Relaxed surfaces of Nb3S4Se (R3m)

Miller indices refer to the conventional cell with roughly a = 6.7 Å, c = 94.7 Å. A slab's termination, or an adsorbate's site, needn't be the most stable one. Unless it was free, the lattice is the bulk crystal's, which may come from another functional.

A (0001) slab (24 Nb, 32 S and 8 Se atoms, net moment 4.7 μB), relaxed in RPBE:
64
Lattice="6.7421 0 0 -3.3711 5.8389 0 0 0 43.3434" pbc="T T F"
Se 0 0 7.144
Se -1.677 2.924 7.148
Se 1.677 2.924 7.148
Se 0 5.829 7.148
Nb 0 1.92 8.897
Nb 3.371 1.946 8.856
Nb -1.708 4.879 8.897
Nb 1.708 4.879 8.897
S 0 0 10.429
S 3.371 0.017 10.463
S 1.7 2.911 10.463
S 5.042 2.911 10.463
Nb 3.371 1.946 12.041
S 1.686 0.973 13.675
S 5.056 0.973 13.675
S 0 3.893 13.667
S 3.371 3.892 13.675
Nb 3.371 1.946 15.254
Nb 0 2.01 15.258
Nb -1.631 4.834 15.258
Nb 1.631 4.834 15.258
S 1.691 0.976 16.836
S 5.051 0.976 16.836
S 0 3.893 16.849
S 3.371 3.886 16.836
Nb 3.371 1.946 18.464
S 0 0 20.08
S 3.371 0.005 20.091
S 1.69 2.917 20.091
S 5.052 2.917 20.091
Nb 0 1.884 21.671
Nb 3.371 1.946 21.671
Nb -1.74 4.897 21.671
Nb 1.74 4.897 21.671
S 0 0 23.262
S 3.371 0.005 23.251
S 1.69 2.917 23.251
S 5.052 2.917 23.251
Nb 3.371 1.946 24.877
S 1.691 0.976 26.506
S 5.051 0.976 26.506
S 0 3.893 26.493
S 3.371 3.886 26.506
Nb 3.371 1.946 28.088
Nb 0 2.01 28.083
Nb -1.631 4.834 28.083
Nb 1.631 4.834 28.083
S 1.686 0.973 29.667
S 5.056 0.973 29.667
S 0 3.893 29.674
S 3.371 3.892 29.667
Nb 3.371 1.946 31.301
S 0 0 32.912
S 3.371 0.017 32.878
S 1.7 2.911 32.878
S 5.042 2.911 32.878
Nb 0 1.92 34.445
Nb -1.708 4.879 34.445
Nb 1.708 4.879 34.445
Nb 3.371 1.946 34.486
Se 0 0 36.197
Se -1.677 2.924 36.194
Se 1.677 2.924 36.194
Se 0 5.829 36.194

A (0001) slab with O added as an adsorbate (24 Nb, 1 O, 32 S and 8 Se atoms, net moment 4.9 μB), relaxed in RPBE with the first 34 atoms held:
65
Lattice="6.7421 0 0 -3.3711 5.8389 0 0 0 43.3434" pbc="T T F"
Se 0 0 5.894
Se -1.677 2.924 5.898
Se 1.677 2.924 5.898
Se 0 5.829 5.898
Nb 0 1.92 7.647
Nb 3.371 1.946 7.606
Nb -1.708 4.879 7.647
Nb 1.708 4.879 7.647
S 0 0 9.179
S 3.371 0.017 9.213
S 1.7 2.911 9.213
S 5.042 2.911 9.213
Nb 3.371 1.946 10.791
S 1.686 0.973 12.425
S 5.056 0.973 12.425
S 0 3.893 12.417
S 3.371 3.892 12.425
Nb 3.371 1.946 14.004
Nb 0 2.01 14.008
Nb -1.631 4.834 14.008
Nb 1.631 4.834 14.008
S 1.691 0.976 15.586
S 5.051 0.976 15.586
S 0 3.893 15.599
S 3.371 3.886 15.586
Nb 3.371 1.946 17.214
S 0 0 18.83
S 3.371 0.005 18.841
S 1.69 2.917 18.841
S 5.052 2.917 18.841
Nb 0 1.884 20.421
Nb 3.371 1.946 20.421
Nb -1.74 4.897 20.421
Nb 1.74 4.897 20.421
S 0 0 22.011
S 3.371 0.005 22.001
S 1.69 2.917 22.001
S 5.052 2.917 22.001
Nb 3.371 1.946 23.625
S 0 3.893 25.241
S 1.691 0.976 25.252
S 5.051 0.976 25.252
S 3.371 3.886 25.252
Nb 3.371 1.946 26.835
Nb 0 2.009 26.831
Nb -1.631 4.834 26.831
Nb 1.631 4.834 26.831
S 1.686 0.973 28.412
S 5.056 0.973 28.412
S 0 3.893 28.421
S 3.371 3.892 28.412
Nb 3.371 1.946 30.047
S 3.371 0.016 31.616
S 1.699 2.911 31.616
S 5.043 2.911 31.616
S 0 0 31.767
Nb 3.371 1.946 33.242
Nb 0 2.014 33.205
Nb -1.627 4.832 33.205
Nb 1.627 4.832 33.205
Se 0 0 34.844
Se -1.682 2.921 34.984
Se 1.682 2.921 34.984
Se 0 5.835 34.984
O 0 0 36.512

A (0001) slab with O added as an adsorbate (24 Nb, 1 O, 32 S and 8 Se atoms, net moment 3.6 μB), relaxed in RPBE with the first 34 atoms held:
65
Lattice="6.7421 0 0 -3.3711 5.8389 0 0 0 43.3434" pbc="T T F"
Se 0 0 5.894
Se -1.677 2.924 5.898
Se 1.677 2.924 5.898
Se 0 5.829 5.898
Nb 0 1.92 7.647
Nb 3.371 1.946 7.606
Nb -1.708 4.879 7.647
Nb 1.708 4.879 7.647
S 0 0 9.179
S 3.371 0.017 9.213
S 1.7 2.911 9.213
S 5.042 2.911 9.213
Nb 3.371 1.946 10.791
S 1.686 0.973 12.425
S 5.056 0.973 12.425
S 0 3.893 12.417
S 3.371 3.892 12.425
Nb 3.371 1.946 14.004
Nb 0 2.01 14.008
Nb -1.631 4.834 14.008
Nb 1.631 4.834 14.008
S 1.691 0.976 15.586
S 5.051 0.976 15.586
S 0 3.893 15.599
S 3.371 3.886 15.586
Nb 3.371 1.946 17.214
S 0 0 18.83
S 3.371 0.005 18.841
S 1.69 2.917 18.841
S 5.052 2.917 18.841
Nb 0 1.884 20.421
Nb 3.371 1.946 20.421
Nb -1.74 4.897 20.421
Nb 1.74 4.897 20.421
S 0 0 22.011
S 3.371 0.006 22.002
S 1.69 2.917 22.002
S 5.052 2.917 22.002
Nb 3.371 1.946 23.624
S 0 3.893 25.238
S 1.694 0.978 25.253
S 5.048 0.978 25.253
S 3.371 3.883 25.253
Nb 3.371 1.946 26.844
Nb 0 2.008 26.825
Nb -1.632 4.835 26.825
Nb 1.632 4.835 26.825
S 1.677 0.968 28.408
S 5.065 0.968 28.408
S 0 3.893 28.414
S 3.371 3.902 28.408
Nb 3.371 1.946 30.113
S 3.371 0.095 31.603
S 1.768 2.872 31.603
S 4.974 2.872 31.603
S 0 0 31.816
O 0 3.893 33.207
Nb 3.371 1.946 33.345
Nb 0 1.903 33.353
Nb -1.723 4.888 33.353
Nb 1.723 4.888 33.353
Se 0 0 35.139
Se 3.371 0.086 35.14
Se 1.76 2.876 35.14
Se 4.982 2.876 35.14

A (0001) slab with O2H added as an adsorbate (1 H, 24 Nb, 2 O, 32 S and 8 Se atoms, net moment 5 μB), relaxed in RPBE with the first 34 atoms held:
67
Lattice="6.7421 0 0 -3.3711 5.8389 0 0 0 43.3434" pbc="T T F"
Se 0 0 5.894
Se -1.677 2.924 5.898
Se 1.677 2.924 5.898
Se 0 5.829 5.898
Nb 0 1.92 7.647
Nb 3.371 1.946 7.606
Nb -1.708 4.879 7.647
Nb 1.708 4.879 7.647
S 0 0 9.179
S 3.371 0.017 9.213
S 1.7 2.911 9.213
S 5.042 2.911 9.213
Nb 3.371 1.946 10.791
S 1.686 0.973 12.425
S 5.056 0.973 12.425
S 0 3.893 12.417
S 3.371 3.892 12.425
Nb 3.371 1.946 14.004
Nb 0 2.01 14.008
Nb -1.631 4.834 14.008
Nb 1.631 4.834 14.008
S 1.691 0.976 15.586
S 5.051 0.976 15.586
S 0 3.893 15.599
S 3.371 3.886 15.586
Nb 3.371 1.946 17.214
S 0 0 18.83
S 3.371 0.005 18.841
S 1.69 2.917 18.841
S 5.052 2.917 18.841
Nb 0 1.884 20.421
Nb 3.371 1.946 20.421
Nb -1.74 4.897 20.421
Nb 1.74 4.897 20.421
S 0 0 22.011
S 3.371 0.005 22.001
S 1.69 2.917 22.001
S 5.052 2.917 22.001
Nb 3.371 1.947 23.625
S 0 3.893 25.244
S 1.69 0.978 25.253
S 5.051 0.978 25.253
S 3.371 3.887 25.251
Nb 3.371 1.948 26.833
Nb 0 2.009 26.834
Nb -1.634 4.836 26.831
Nb 1.633 4.836 26.831
S 1.691 0.974 28.414
S 5.05 0.974 28.414
S 0 3.895 28.421
S 3.371 3.891 28.412
Nb 3.37 1.946 30.052
S -0.003 0.039 31.637
S -1.675 2.934 31.615
S 1.675 2.934 31.617
S 3.376 0.057 31.688
Nb -0.002 1.956 33.212
Nb 3.37 2.064 33.245
Nb -1.774 4.868 33.203
Nb 1.779 4.864 33.214
Se 3.359 0.016 34.759
Se 0.006 0.044 34.986
Se 1.665 2.945 34.982
Se -1.66 2.951 34.976
O -0.293 5.737 36.717
O 4.098 0.537 37.489
H 3.742 1.446 37.583

A (0001) slab with O2H added as an adsorbate (1 H, 24 Nb, 2 O, 32 S and 8 Se atoms, net moment 5.7 μB), relaxed in RPBE with the first 34 atoms held:
67
Lattice="6.7421 0 0 -3.3711 5.8389 0 0 0 43.3434" pbc="T T F"
Se 0 0 5.894
Se -1.677 2.924 5.898
Se 1.677 2.924 5.898
Se 0 5.829 5.898
Nb 0 1.92 7.647
Nb 3.371 1.946 7.606
Nb -1.708 4.879 7.647
Nb 1.708 4.879 7.647
S 0 0 9.179
S 3.371 0.017 9.213
S 1.7 2.911 9.213
S 5.042 2.911 9.213
Nb 3.371 1.946 10.791
S 1.686 0.973 12.425
S 5.056 0.973 12.425
S 0 3.893 12.417
S 3.371 3.892 12.425
Nb 3.371 1.946 14.004
Nb 0 2.01 14.008
Nb -1.631 4.834 14.008
Nb 1.631 4.834 14.008
S 1.691 0.976 15.586
S 5.051 0.976 15.586
S 0 3.893 15.599
S 3.371 3.886 15.586
Nb 3.371 1.946 17.214
S 0 0 18.83
S 3.371 0.005 18.841
S 1.69 2.917 18.841
S 5.052 2.917 18.841
Nb 0 1.884 20.421
Nb 3.371 1.946 20.421
Nb -1.74 4.897 20.421
Nb 1.74 4.897 20.421
S 0 0 22.011
S 3.371 0.005 22.001
S 1.69 2.917 22.002
S 5.052 2.917 22.001
Nb 3.371 1.946 23.626
S 0.001 3.892 25.241
S 1.692 0.975 25.253
S 5.052 0.976 25.253
S 3.372 3.885 25.253
Nb 3.372 1.945 26.836
Nb 0.001 2.008 26.831
Nb -1.63 4.833 26.831
Nb 1.632 4.834 26.831
S 1.687 0.972 28.414
S 5.057 0.972 28.414
S 0.001 3.892 28.421
S 3.372 3.891 28.414
Nb 3.372 1.945 30.046
S 3.372 0.015 31.623
S 1.701 2.908 31.624
S 5.043 2.909 31.625
S -3.37 5.837 31.66
Nb 0.001 1.919 33.19
Nb 3.372 1.944 33.23
Nb -1.706 4.877 33.19
Nb 1.708 4.876 33.188
Se -1.676 2.922 34.939
Se 1.678 2.923 34.939
Se 0.002 5.827 34.938
Se 3.371 5.836 34.941
O 2.279 0.384 38.754
H -2.838 5.616 38.993
O -1.939 5.323 39.284
